Relaxed structures from a DFT study of an O vacancy near the interface of amorphous HfO2 on amorphous InGaZnO4

They can include metastable forms and reference structures, such as a clean host or a free molecule. Learned potentials proposed many of the starting structures, and made any amorphous part.

A periodic cell (Ga20Hf40In20O159Zn20, charge +2), relaxed in r2SCAN:
259
Lattice="11 0 0 0 11 0 0 0 26.3517" pbc="T T T"
O 7.941 1.035 0.063
O 6.072 8.353 0.091
In 1.713 9.276 0.224
O 5.196 0.113 0.503
O 4.425 5.671 0.452
Ga 0.85 4.248 0.717
O 3.456 8.28 0.691
In 9.722 1.886 0.898
Zn 5.237 2.045 1.013
O 10.389 5.531 1.028
O 0.248 7.947 1.166
O 7.598 9.735 1.531
Zn 7.047 7.521 1.613
In 2.004 1.044 1.729
O 7.29 5.38 1.762
In 4.88 9.581 1.819
O 0.669 2.71 1.935
O 1.882 5.273 1.945
In 9.695 9.49 1.875
Zn 7.26 0.585 2.017
O 0.802 10.328 1.984
In 3.676 6.597 2.169
O 3.674 2.198 2.257
O 6.628 2.442 2.378
O 8.838 7.455 2.363
Ga 9.04 5.45 2.482
Ga 0.656 6.631 2.464
O 9.27 0.67 2.624
O 5.403 7.775 2.766
O 3.191 10.508 2.848
Zn 3 3.836 2.945
Zn 6.154 4.255 2.885
O 2.025 7.686 3.128
O 9.275 3.62 3.152
O 5.864 10.911 3.446
O 4.521 4.983 3.506
Ga 1.704 9.444 3.481
O 10.513 5.91 3.744
Zn 4.224 0.944 3.783
Zn 7.931 2.432 3.897
In 0.218 3.583 3.944
O 10.454 9.234 3.943
O 7.684 6.063 4.512
In 10.144 0.205 4.597
O 0.662 1.596 4.583
O 2.042 4.188 4.608
In 9.202 7.597 4.571
In 5.854 7.329 4.749
Ga 6.857 10.491 4.911
O 3.741 7.034 4.984
O 7.388 8.776 5.01
O 6.657 3.379 5.091
O 8.219 0.867 5.259
O 2.142 9.711 5.296
O 3.678 1.742 5.435
In 3.671 5.028 5.585
Ga 7.249 4.924 5.89
Zn 5.345 2.267 6.115
Ga 3.032 8.275 6.09
In 1.881 0.861 6.181
O 5.657 5.782 6.329
O 6.011 0.247 6.369
O 9.951 7.549 6.526
O 10.967 10.694 6.516
O 4.761 8.691 6.751
Zn 0.377 8.826 6.897
Ga 7.781 1.175 7.152
O 1.872 7.61 7.347
O 8.31 5.042 7.38
Ga 4.863 10.349 7.516
O 3.312 4.588 7.601
O 6.433 2.373 7.733
Ga 9.764 6.176 7.682
Zn 5.551 7.153 7.728
O 0.1 4.883 7.825
O 3.116 10.931 7.79
O 0.926 1.942 7.887
O 9.225 2.329 7.902
O 8.437 10.697 8.046
Zn 1.799 5.791 8.102
In 10.382 0.455 8.408
O 7.207 7.368 8.688
Ga 10.744 3.327 8.789
In 7.685 3.664 8.893
O 0.636 9.703 8.975
Zn 2.324 2.229 9.12
O 5.753 10.538 9.1
Ga 4.221 4.673 9.268
O 4.52 6.603 9.258
In 7.564 9.279 9.255
O 10.2 6.948 9.386
Ga 2.405 10.179 9.354
Zn 5.606 1.491 9.495
O 4.056 2.769 9.67
O 6.07 4.596 10.003
O 9.379 4.068 10.118
O 2.461 5.545 10.098
O 3.653 9.053 10.058
Ga 10.891 8.527 10.211
O 7.261 2.13 10.319
O 0.972 3.185 10.28
O 10.135 1.028 10.404
O 2.26 0.644 10.482
In 6.317 6.678 10.558
Ga 3.175 7.277 10.572
Ga 9.649 5.809 10.728
O 9.22 9.209 10.668
O 1.412 7.965 11.118
O 6.499 8.803 11.094
Ga 4.985 9.917 11.155
O 5.275 0.74 11.427
In 8.362 0.696 11.364
Ga 1.598 4.493 11.436
Zn 0.644 0.541 11.566
O 8.152 6.356 11.604
In 3.598 1.843 11.729
Zn 6.688 3.275 11.79
O 10.956 5.295 11.897
O 4.513 6.767 11.909
O 3.29 3.907 12.108
In 9.924 3.259 12.476
O 0.221 9.9 12.525
In 8.528 8.472 12.574
O 4.244 9.472 12.795
O 8.017 2.222 12.878
Ga 4.319 5.215 12.862
Ga 1.041 8.304 13.001
O 7.989 10.54 13.01
O 10.813 1.506 13.116
O 6.037 4.476 13.102
O 2.67 1.02 13.355
O 10.351 7.49 13.377
O 1.014 3.84 13.485
O 1.982 6.653 13.454
Zn 5.449 8.207 13.488
Zn 7.7 5.755 13.689
O 7.164 7.584 13.8
O 9.339 4.614 13.959
Zn 10.289 10.704 13.962
Hf 0.181 5.714 14.13
Zn 3.283 10.297 14.201
Hf 1.407 2.108 14.476
Hf 7.397 0.929 14.614
O 4.19 5.484 14.697
O 1.831 8.841 14.728
O 5.621 2.224 15.021
Hf 2.95 7.101 15.283
O 4.667 8.19 15.315
Hf 5.599 4.2 15.387
O 8.959 10.852 15.362
O 0.656 0.296 15.492
O 7.288 5.142 15.616
O 8.402 2.321 15.707
O 6.081 10.805 15.724
O 2.859 2.635 15.823
O 1.599 5.611 15.814
O 0.047 2.772 15.893
O 10.152 5.985 15.907
O 3.331 10.719 16.086
Hf 9.137 4.239 16.181
Hf 4.512 1.249 16.518
Hf 9.975 1.137 16.565
Hf 1.261 9.703 16.728
Hf 5.804 9.011 16.778
O 7.476 8.017 16.919
O 2.353 7.817 17.133
O 10.77 8.221 17.125
O 5.337 4.223 17.32
Hf 0.56 6.369 17.448
Hf 1.742 3.327 17.48
O 10.85 4.297 17.634
O 10.458 10.571 17.802
O 8.261 4.596 17.94
O 5.044 7.365 17.894
O 5.828 1.426 18.028
Hf 9.008 8.711 18.133
O 3.443 2.237 18.248
Hf 6.705 6.078 18.156
O 9.299 1.957 18.281
O 2.213 10.205 18.358
O 2.083 5.105 18.546
O 5.08 9.874 18.534
O 1 1.928 18.629
O 7.939 10.369 18.554
Hf 3.514 8.45 19.017
Hf 5.187 3.169 19.146
O 8.085 7.145 19.191
Hf 9.795 3.761 19.294
O 10.562 6.072 19.315
Hf 9.636 0.395 19.621
Hf 6.287 0.203 19.748
Hf 2.531 0.796 19.668
O 5.804 5.247 19.692
O 1.642 7.715 19.692
O 9.961 8.858 19.965
O 6.816 2.451 20.152
O 4.532 1.23 20.358
Hf 1.369 5.717 20.384
O 8.608 4.75 20.548
O 0.471 0.128 20.601
O 2.963 9.879 20.621
O 9.649 2.176 20.734
O 0.404 3.978 20.706
O 4.245 7.549 20.661
O 4.133 3.785 20.787
O 8.097 0.123 20.923
Hf 9.243 6.663 20.901
Hf 0.773 9.073 21.041
O 2.242 1.939 21.371
O 5.972 9.872 21.441
Hf 4.662 5.667 21.591
Hf 7.523 3.469 21.722
Hf 0.344 2.18 21.838
O 0.148 6.954 21.758
O 7.874 7.778 21.848
O 2.536 5.874 21.999
Hf 4.163 9.172 22.246
Hf 4.102 2.286 22.301
O 6.505 5.145 22.276
Hf 7.88 9.726 22.384
O 2.06 8.624 22.614
O 10.079 9.463 22.551
O 4.048 0.177 22.824
O 6.143 2.366 22.871
O 8.951 5.615 22.888
O 5.083 7.339 23.094
O 8.721 2.805 23.227
O 4.143 4.233 23.225
O 0.568 0.755 23.422
O 0.404 3.342 23.5
Hf 7.238 6.672 23.549
Hf 1.513 6.896 23.467
O 8.535 0.024 24.027
O 7.267 8.701 24.115
O 3.207 2.039 24.253
Hf 9.674 4.35 24.312
Hf 10.408 10.322 24.337
O 3.971 9.234 24.505
O 6.151 0.241 24.583
Hf 7.283 1.984 24.583
O 0.088 5.937 24.665
O 2.949 6.307 24.729
Hf 4.159 0.208 24.843
Hf 1.203 2.025 24.929
O 5.881 5.784 24.881
O 0.603 8.537 24.9
Hf 4.025 4.308 25.189
O 8.463 6.35 25.317
Hf 4.588 7.391 25.302
O 8.148 3.645 25.497
O 5.513 2.94 25.681
Hf 7.308 9.96 25.771
O 10.908 0.667 25.926
O 10.686 3.255 25.917
Hf 10.158 7.19 25.93
O 9.327 9.194 25.946
O 2.252 3.606 26.006
O 2.433 0.297 26.106
Zn 6.993 4.987 26.255

A periodic cell (Ga20Hf40In20O159Zn20), relaxed in r2SCAN:
259
Lattice="11 0 0 0 11 0 0 0 26.3517" pbc="T T T"
O 7.916 1.036 0.077
O 6.052 8.342 0.075
In 1.714 9.296 0.231
O 4.411 5.664 0.417
O 5.173 0.067 0.5
Ga 0.834 4.232 0.743
O 3.435 8.25 0.681
O 10.373 5.514 0.93
Zn 5.154 2.007 1.003
In 9.637 2.007 0.976
O 0.238 7.901 1.141
O 7.589 9.707 1.509
Zn 7.001 7.452 1.573
O 7.221 5.342 1.702
In 4.832 9.537 1.829
In 9.675 9.45 1.847
O 1.88 5.283 1.908
Zn 7.238 0.551 1.998
In 1.848 1.018 2.009
O 0.65 2.781 2.015
O 0.779 10.226 1.953
O 3.611 2.144 2.239
In 3.656 6.547 2.165
Ga 9.016 5.381 2.315
O 8.8 7.394 2.296
O 6.516 2.357 2.416
Ga 0.627 6.592 2.45
O 9.274 0.615 2.603
O 9.191 3.491 2.774
O 5.378 7.72 2.759
Zn 2.914 3.785 2.925
Zn 6.146 4.207 2.887
O 3.173 10.423 2.91
O 1.995 7.624 3.13
O 5.85 10.825 3.4
O 4.494 4.914 3.47
Ga 1.659 9.373 3.501
Zn 4.272 0.938 3.724
O 10.432 5.81 3.653
Zn 7.948 2.398 3.838
O 10.423 9.151 3.916
In 0.056 3.491 4.119
O 1.009 1.125 4.185
In 10.181 0.158 4.533
O 7.645 5.987 4.525
In 9.169 7.504 4.517
O 2.01 4.104 4.587
In 5.816 7.244 4.748
Ga 6.871 10.404 4.838
O 3.709 6.93 4.981
O 7.367 8.685 4.962
O 6.713 3.311 5.075
O 8.216 0.771 5.167
O 2.043 9.516 5.341
O 3.738 1.71 5.394
In 3.635 4.919 5.562
Ga 7.241 4.852 5.917
In 1.975 0.693 6.053
Zn 5.371 2.23 6.114
Ga 3.015 8.138 6.132
O 6.033 0.156 6.314
O 5.635 5.679 6.335
O 9.922 7.532 6.489
O 10.942 10.748 6.472
O 4.782 8.576 6.702
Ga 10.684 3.229 6.776
Zn 0.358 8.829 6.832
Ga 7.739 1.071 7.054
O 8.313 4.978 7.412
O 1.841 7.548 7.403
Ga 4.881 10.246 7.457
O 0.975 1.998 7.574
O 9.212 2.277 7.605
O 3.268 4.584 7.588
O 6.46 2.321 7.708
O 0.055 4.836 7.658
Ga 9.745 6.166 7.663
Zn 5.556 7.057 7.726
O 3.111 10.742 7.651
Zn 1.744 5.716 8.127
O 8.463 10.701 8.056
In 10.404 0.535 8.395
O 7.205 7.365 8.674
O 0.564 9.636 8.847
In 7.84 3.518 8.912
O 5.737 10.503 9.034
Zn 2.004 2.376 9.135
Ga 2.364 10.065 9.234
Ga 4.212 4.607 9.259
O 4.518 6.519 9.259
In 7.55 9.29 9.25
O 10.205 6.825 9.384
Zn 5.51 1.48 9.452
O 3.928 2.748 9.535
O 6.106 4.537 10.002
O 3.629 8.979 9.996
O 2.412 5.48 10.129
Ga 10.869 8.474 10.125
O 2.15 0.548 10.25
O 7.211 2.008 10.258
O 10.103 1.045 10.377
In 6.337 6.662 10.539
O 9.001 4.054 10.604
Ga 3.158 7.217 10.552
O 9.235 9.186 10.636
Ga 9.628 5.775 10.803
O 1.348 2.835 10.935
O 1.382 7.975 11.075
O 6.464 8.836 11.072
Ga 4.907 9.915 11.1
O 5.054 0.743 11.304
In 8.344 0.684 11.349
Zn 0.65 0.672 11.533
In 3.376 1.904 11.556
Ga 1.708 4.485 11.643
O 8.172 6.515 11.632
Zn 6.799 3.397 11.684
O 10.998 5.275 11.914
O 4.554 6.803 11.888
O 3.489 3.971 12.152
In 9.874 3.275 12.437
O 0.276 9.992 12.526
In 8.55 8.508 12.572
O 4.213 9.47 12.772
O 7.948 2.209 12.871
Ga 4.482 5.271 12.878
Ga 1.052 8.367 12.961
O 7.999 10.551 13.007
O 6.2 4.565 13.14
O 10.786 1.591 13.175
O 2.635 1.053 13.306
O 2.003 6.723 13.434
O 10.377 7.54 13.37
Zn 5.492 8.286 13.462
O 1.157 3.954 13.59
Zn 7.751 5.838 13.727
O 7.192 7.667 13.86
O 9.376 4.643 13.98
Zn 10.319 10.754 13.951
Hf 0.209 5.767 14.131
Zn 3.271 10.367 14.15
Hf 1.433 2.161 14.455
Hf 7.418 0.984 14.596
O 4.259 5.54 14.712
O 1.845 8.886 14.729
O 5.653 2.268 15.041
Hf 2.986 7.156 15.253
O 4.701 8.243 15.308
O 8.979 10.895 15.347
Hf 5.665 4.246 15.385
O 0.679 0.332 15.504
O 8.429 2.368 15.704
O 7.332 5.223 15.691
O 6.103 10.844 15.721
O 2.881 2.64 15.841
O 1.64 5.685 15.814
O 0.084 2.799 15.92
O 10.192 6.029 15.923
O 3.354 10.759 16.056
Hf 9.191 4.273 16.186
Hf 4.537 1.279 16.514
Hf 9.997 1.161 16.555
Hf 1.306 9.747 16.71
Hf 5.847 9.042 16.759
O 7.52 8.043 16.913
O 2.408 7.864 17.128
O 10.815 8.26 17.129
O 5.373 4.241 17.318
Hf 0.611 6.414 17.448
Hf 1.77 3.343 17.484
O 10.893 4.335 17.645
O 10.486 10.602 17.799
O 5.094 7.391 17.885
O 5.857 1.453 18.039
O 8.31 4.595 17.954
Hf 6.747 6.091 18.122
Hf 9.042 8.737 18.126
O 9.326 1.966 18.288
O 3.472 2.263 18.264
O 2.257 10.255 18.348
O 5.11 9.899 18.521
O 7.962 10.386 18.547
O 2.121 5.132 18.55
O 1.026 1.974 18.663
Hf 3.549 8.479 18.998
Hf 5.224 3.197 19.15
O 8.122 7.16 19.181
Hf 9.836 3.755 19.291
O 10.591 6.108 19.316
Hf 9.673 0.4 19.629
Hf 6.313 0.227 19.743
Hf 2.559 0.825 19.681
O 5.833 5.271 19.672
O 1.662 7.747 19.677
O 9.982 8.926 19.96
O 6.842 2.478 20.175
O 4.558 1.242 20.374
Hf 1.387 5.74 20.375
O 8.631 4.744 20.525
O 0.514 0.143 20.607
O 4.264 7.564 20.642
O 2.993 9.897 20.613
O 9.7 2.178 20.742
O 0.425 4.01 20.73
O 4.164 3.799 20.786
O 8.116 0.137 20.918
Hf 9.258 6.647 20.895
Hf 0.795 9.095 21.032
O 2.267 1.962 21.397
O 5.989 9.885 21.437
Hf 4.677 5.688 21.575
Hf 7.556 3.501 21.744
O 0.156 6.984 21.75
Hf 0.373 2.208 21.881
O 7.909 7.778 21.851
O 2.553 5.903 21.986
Hf 4.178 9.191 22.246
Hf 4.129 2.296 22.32
O 6.512 5.164 22.265
Hf 7.903 9.729 22.375
O 2.075 8.648 22.601
O 10.077 9.501 22.56
O 4.045 0.187 22.843
O 6.175 2.389 22.892
O 8.948 5.567 22.858
O 5.078 7.351 23.081
O 8.765 2.798 23.224
O 4.144 4.239 23.211
O 0.59 0.762 23.456
O 0.428 3.349 23.535
Hf 1.521 6.921 23.453
Hf 7.255 6.671 23.56
O 8.514 0.057 24.023
O 7.258 8.72 24.099
O 3.249 2.066 24.296
Hf 9.69 4.356 24.331
Hf 10.398 10.348 24.367
O 3.955 9.228 24.506
O 6.121 0.27 24.602
Hf 7.343 1.944 24.568
O 0.091 5.961 24.612
O 2.938 6.29 24.71
Hf 4.125 0.2 24.876
O 5.889 5.802 24.86
O 0.609 8.568 24.889
Hf 1.201 1.988 25.014
Hf 3.963 4.296 25.174
O 8.485 6.343 25.262
Hf 4.58 7.374 25.293
O 8.16 3.623 25.498
O 5.524 3.035 25.761
Hf 7.274 9.958 25.775
O 10.688 3.238 25.93
Hf 10.159 7.2 25.89
O 9.306 9.19 25.917
O 10.837 0.682 25.954
O 2.226 3.612 26.012
O 2.396 0.337 26.146
Zn 6.802 4.788 26.249

A periodic cell (Ga20Hf40In20O159Zn20, charge +1, net moment 1 μB), relaxed in r2SCAN:
259
Lattice="11 0 0 0 11 0 0 0 26.3517" pbc="T T T"
O 7.937 1.031 0.066
O 6.059 8.338 0.083
In 1.712 9.265 0.222
O 4.428 5.651 0.43
O 5.185 0.088 0.495
Ga 0.844 4.234 0.715
O 3.445 8.249 0.679
In 9.691 1.93 0.934
Zn 5.197 2.024 0.998
O 10.386 5.51 0.973
O 0.235 7.913 1.156
O 7.585 9.711 1.512
Zn 7.004 7.427 1.571
O 7.245 5.31 1.733
In 1.942 1.009 1.807
In 4.878 9.534 1.802
O 0.674 2.718 1.939
O 1.875 5.255 1.935
In 9.67 9.446 1.857
Zn 7.249 0.559 1.988
O 0.79 10.263 1.976
O 3.638 2.17 2.234
In 3.66 6.549 2.152
O 8.795 7.391 2.307
O 6.561 2.381 2.401
Ga 9.027 5.39 2.373
Ga 0.629 6.592 2.458
O 9.271 0.623 2.606
O 5.382 7.717 2.76
O 3.192 10.463 2.843
O 9.254 3.509 2.927
Zn 2.946 3.793 2.946
Zn 6.148 4.212 2.939
O 2.01 7.63 3.114
O 5.85 10.844 3.396
O 4.485 4.927 3.51
Ga 1.716 9.389 3.452
Zn 4.262 0.939 3.721
O 10.448 5.843 3.691
Zn 7.942 2.378 3.849
O 10.401 9.155 3.918
In 0.141 3.454 3.984
O 0.827 1.359 4.349
O 7.639 6.001 4.537
In 9.159 7.521 4.535
In 10.158 0.131 4.559
O 1.988 4.116 4.61
In 5.806 7.264 4.756
Ga 6.853 10.417 4.841
O 3.694 6.968 4.991
O 7.354 8.702 4.973
O 6.688 3.332 5.057
O 8.209 0.782 5.181
O 2.101 9.612 5.271
O 3.716 1.721 5.383
In 3.616 4.969 5.589
Ga 7.222 4.863 5.921
In 1.958 0.724 6.069
Zn 5.353 2.247 6.106
Ga 3.007 8.21 6.112
O 6.012 0.182 6.31
O 5.624 5.702 6.344
O 9.869 7.573 6.521
O 10.957 10.727 6.502
O 4.777 8.602 6.707
Zn 0.317 8.828 6.901
Ga 10.711 3.272 6.984
Ga 7.715 1.079 7.061
O 8.312 4.968 7.409
O 1.831 7.607 7.375
Ga 4.867 10.271 7.462
O 0.977 2.016 7.619
O 9.22 2.289 7.598
O 3.235 4.617 7.6
O 6.459 2.348 7.695
O 0.046 4.933 7.655
Ga 9.665 6.229 7.707
Zn 5.55 7.084 7.737
O 3.09 10.752 7.656
O 8.447 10.714 8.055
Zn 1.749 5.795 8.154
In 10.389 0.511 8.415
O 7.226 7.359 8.665
In 7.8 3.545 8.932
O 0.555 9.645 8.888
O 5.735 10.524 9.029
Zn 2.027 2.364 9.175
Ga 2.361 10.071 9.249
Ga 4.193 4.626 9.275
O 4.518 6.534 9.266
In 7.535 9.294 9.252
O 10.202 6.856 9.409
Zn 5.504 1.488 9.464
O 3.937 2.763 9.537
O 6.095 4.547 10.016
O 3.63 8.988 9.999
O 2.409 5.498 10.134
Ga 10.858 8.505 10.185
O 2.159 0.556 10.265
O 7.21 2.011 10.257
O 10.106 1.061 10.38
In 6.337 6.667 10.55
O 9.027 4.064 10.573
Ga 3.161 7.233 10.579
O 9.21 9.215 10.647
Ga 9.629 5.787 10.818
O 1.35 2.843 10.95
O 1.388 7.984 11.092
O 6.447 8.834 11.059
Ga 4.901 9.924 11.115
O 5.056 0.752 11.314
In 8.348 0.684 11.353
Zn 0.655 0.684 11.545
In 3.383 1.914 11.584
O 8.168 6.523 11.638
Zn 6.775 3.38 11.704
Ga 1.706 4.494 11.659
O 10.997 5.28 11.922
O 4.553 6.811 11.898
O 3.494 3.985 12.143
In 9.867 3.28 12.432
O 0.253 9.984 12.506
In 8.543 8.516 12.59
O 4.205 9.472 12.778
O 7.947 2.212 12.864
Ga 4.481 5.279 12.89
Ga 1.05 8.369 12.978
O 7.955 10.551 13
O 6.196 4.566 13.144
O 10.777 1.591 13.171
O 2.618 1.046 13.309
O 2.001 6.718 13.436
O 10.371 7.542 13.371
Zn 5.484 8.291 13.474
O 1.157 3.955 13.593
Zn 7.748 5.839 13.74
O 7.182 7.666 13.864
O 9.372 4.642 13.979
Zn 10.327 10.754 13.953
Hf 0.204 5.766 14.137
Zn 3.266 10.365 14.161
Hf 1.422 2.162 14.462
Hf 7.403 0.976 14.592
O 4.257 5.537 14.721
O 1.837 8.885 14.728
O 5.64 2.262 15.031
Hf 2.982 7.151 15.258
O 4.692 8.245 15.311
O 8.97 10.887 15.332
Hf 5.662 4.238 15.387
O 0.668 0.325 15.499
O 8.415 2.361 15.699
O 7.328 5.219 15.697
O 6.092 10.839 15.721
O 2.872 2.636 15.841
O 1.634 5.682 15.815
O 0.067 2.792 15.916
O 10.184 6.024 15.925
O 3.34 10.757 16.062
Hf 9.187 4.264 16.187
Hf 9.981 1.153 16.547
Hf 4.531 1.273 16.512
Hf 1.298 9.743 16.714
Hf 5.844 9.037 16.762
O 7.517 8.038 16.912
O 2.402 7.86 17.128
O 10.811 8.254 17.129
O 5.367 4.232 17.317
Hf 0.607 6.408 17.45
Hf 1.768 3.337 17.489
O 10.893 4.329 17.64
O 10.479 10.598 17.797
O 5.09 7.385 17.883
O 5.853 1.444 18.034
O 8.309 4.59 17.957
Hf 6.746 6.086 18.118
Hf 9.04 8.729 18.125
O 9.325 1.968 18.279
O 3.469 2.253 18.262
O 2.249 10.243 18.353
O 2.122 5.123 18.55
O 5.105 9.892 18.523
O 7.961 10.382 18.547
O 1.024 1.967 18.671
Hf 3.546 8.47 18.995
Hf 5.22 3.189 19.142
O 8.12 7.152 19.176
Hf 9.831 3.763 19.287
O 10.593 6.092 19.317
Hf 9.665 0.405 19.618
Hf 6.311 0.22 19.738
Hf 2.557 0.817 19.676
O 5.834 5.262 19.671
O 1.663 7.734 19.677
O 9.983 8.889 19.963
O 6.841 2.465 20.163
O 4.557 1.235 20.37
Hf 1.392 5.729 20.375
O 8.636 4.749 20.536
O 0.499 0.138 20.605
O 4.267 7.559 20.643
O 2.985 9.887 20.616
O 9.681 2.182 20.733
O 0.429 3.998 20.724
O 4.162 3.792 20.781
O 8.118 0.129 20.918
Hf 9.262 6.66 20.889
Hf 0.797 9.085 21.029
O 2.267 1.95 21.393
O 5.99 9.878 21.437
Hf 4.686 5.679 21.567
Hf 7.557 3.485 21.724
O 0.164 6.971 21.753
O 7.898 7.775 21.847
Hf 0.367 2.197 21.851
O 2.56 5.892 21.988
Hf 4.18 9.178 22.236
Hf 4.131 2.29 22.305
O 6.52 5.152 22.266
Hf 7.897 9.723 22.37
O 2.076 8.636 22.607
O 10.082 9.479 22.557
O 4.053 0.181 22.832
O 6.177 2.377 22.883
O 8.961 5.59 22.867
O 5.086 7.341 23.082
O 8.767 2.796 23.213
O 4.153 4.232 23.207
O 0.585 0.756 23.435
Hf 1.524 6.905 23.45
O 0.431 3.344 23.515
Hf 7.259 6.664 23.554
O 8.53 0.046 24.022
O 7.269 8.708 24.105
O 3.248 2.056 24.287
Hf 9.685 4.356 24.317
Hf 10.41 10.332 24.346
O 3.972 9.224 24.501
O 6.142 0.256 24.59
Hf 7.344 1.948 24.555
O 0.102 5.944 24.638
O 2.949 6.287 24.717
Hf 4.149 0.195 24.854
O 5.894 5.793 24.866
O 0.608 8.549 24.89
Hf 1.204 2.009 24.958
Hf 3.986 4.294 25.165
O 8.485 6.338 25.28
Hf 4.59 7.373 25.281
O 8.158 3.627 25.48
O 5.538 3.022 25.739
Hf 7.295 9.951 25.767
O 10.885 0.672 25.94
O 10.685 3.24 25.914
Hf 10.158 7.189 25.901
O 9.321 9.191 25.928
O 2.236 3.609 25.998
O 2.417 0.301 26.124
Zn 6.827 4.799 26.26
